Relaxed structures: F-43m ScPdSb(100) on Fm-3m Xe(100)

2 cells of ScPdSb(100) on 2 of Xe(100), with [001] along [001]; the film is strained by −3.3% and −3.3% in the plane and +4.0% along its normal. The learned potential PET-MAD placed the film on the substrate, for up to three pairs of terminations. DFT then relaxed up to 6 Å on each side of the interface, with the rest of the substrate held and the rest of the film rigid, and the same atoms of each slab alone.

The interface (14 Pd, 14 Sb, 14 Sc and 12 Xe atoms), relaxed in r2SCAN+rVV10:
54
Lattice="4.3282 4.3282 0 -4.3282 4.3282 0 0 0 53.76" pbc="T T F"
Xe 2.141 2.17 6.797
Xe 2.141 6.498 6.797
Xe -0.011 4.323 9.956
Xe 4.317 4.323 9.956
Xe -2.164 2.164 13.075
Xe 2.164 2.164 13.075
Xe 0 0 16.136
Xe 0 4.328 16.136
Xe -2.142 2.159 19.224
Xe 2.18 2.184 19.224
Xe -4.234 4.33 22.233
Xe -0.029 4.338 22.248
Pd 2.213 4.353 24.426
Sb -2.116 2.3 25.78
Sb -2.116 6.407 25.782
Sc -4.259 4.353 25.928
Sc 0.027 4.353 25.928
Pd 0.048 2.19 27.523
Pd 0.048 6.518 27.523
Sc -2.116 2.186 29.12
Sb -4.279 4.354 29.146
Sb 0.048 4.354 29.146
Sc -2.116 6.523 29.121
Pd -2.116 4.355 30.768
Pd 2.212 4.355 30.768
Sb -2.114 2.191 32.413
Sc -4.278 4.355 32.413
Sc 0.05 4.355 32.413
Sb -2.114 6.519 32.413
Pd 0.048 2.191 34.058
Pd 0.048 6.519 34.058
Sc -2.114 2.191 35.703
Sb -4.278 4.355 35.702
Sb 0.051 4.355 35.702
Sc -2.114 6.519 35.703
Pd -2.116 4.355 37.347
Pd 2.212 4.355 37.347
Sb -2.114 2.191 38.992
Sc -4.278 4.355 38.992
Sc 0.05 4.355 38.992
Sb -2.114 6.519 38.992
Pd 0.048 2.191 40.637
Pd 0.048 6.519 40.637
Sc -2.118 2.195 42.274
Sb -4.276 4.358 42.258
Sb 0.052 4.355 42.258
Sc -2.109 6.523 42.273
Pd -2.114 4.359 43.885
Pd 2.215 4.362 43.884
Sc -4.274 4.341 45.488
Sc 0.056 4.383 45.485
Sb -1.99 6.525 45.614
Sb 2.104 6.527 45.62
Pd 0.055 2.199 46.953

The strained slab of F-43m ScPdSb(100) alone (14 Pd, 14 Sb and 14 Sc atoms), relaxed in r2SCAN+rVV10:
42
Lattice="4.3282 4.3282 0 -4.3282 4.3282 0 0 0 35.84" pbc="T T F"
Pd 2.216 4.357 6.71
Sb -2.112 2.316 7.995
Sb -2.112 6.4 7.995
Sc -4.248 4.357 8.146
Sc 0.024 4.357 8.147
Pd 0.051 2.193 9.743
Pd 0.052 6.522 9.743
Sc -2.113 2.188 11.337
Sc -2.113 6.528 11.337
Sb -4.276 4.358 11.363
Sb 0.05 4.358 11.363
Pd -2.114 4.359 12.986
Pd 2.215 4.359 12.986
Sb -2.111 2.194 14.63
Sc -4.276 4.359 14.631
Sc 0.052 4.359 14.631
Sb -2.111 6.522 14.63
Pd 0.05 2.194 16.275
Pd 0.05 6.523 16.275
Sc -2.112 2.195 17.92
Sb -4.276 4.358 17.92
Sb 0.053 4.358 17.92
Sc -2.112 6.523 17.92
Pd -2.114 4.359 19.565
Pd 2.215 4.359 19.565
Sb -2.111 2.194 21.209
Sc -4.276 4.359 21.21
Sc 0.052 4.359 21.21
Sb -2.111 6.522 21.209
Pd 0.05 2.194 22.854
Pd 0.05 6.523 22.854
Sc -2.116 2.198 24.491
Sb -4.274 4.361 24.476
Sb 0.054 4.359 24.475
Sc -2.106 6.527 24.49
Pd -2.112 4.363 26.102
Pd 2.217 4.365 26.102
Sc -4.272 4.344 27.706
Sc 0.058 4.386 27.703
Sb -1.988 6.529 27.831
Sb 2.106 6.531 27.837
Pd 0.057 2.203 29.171
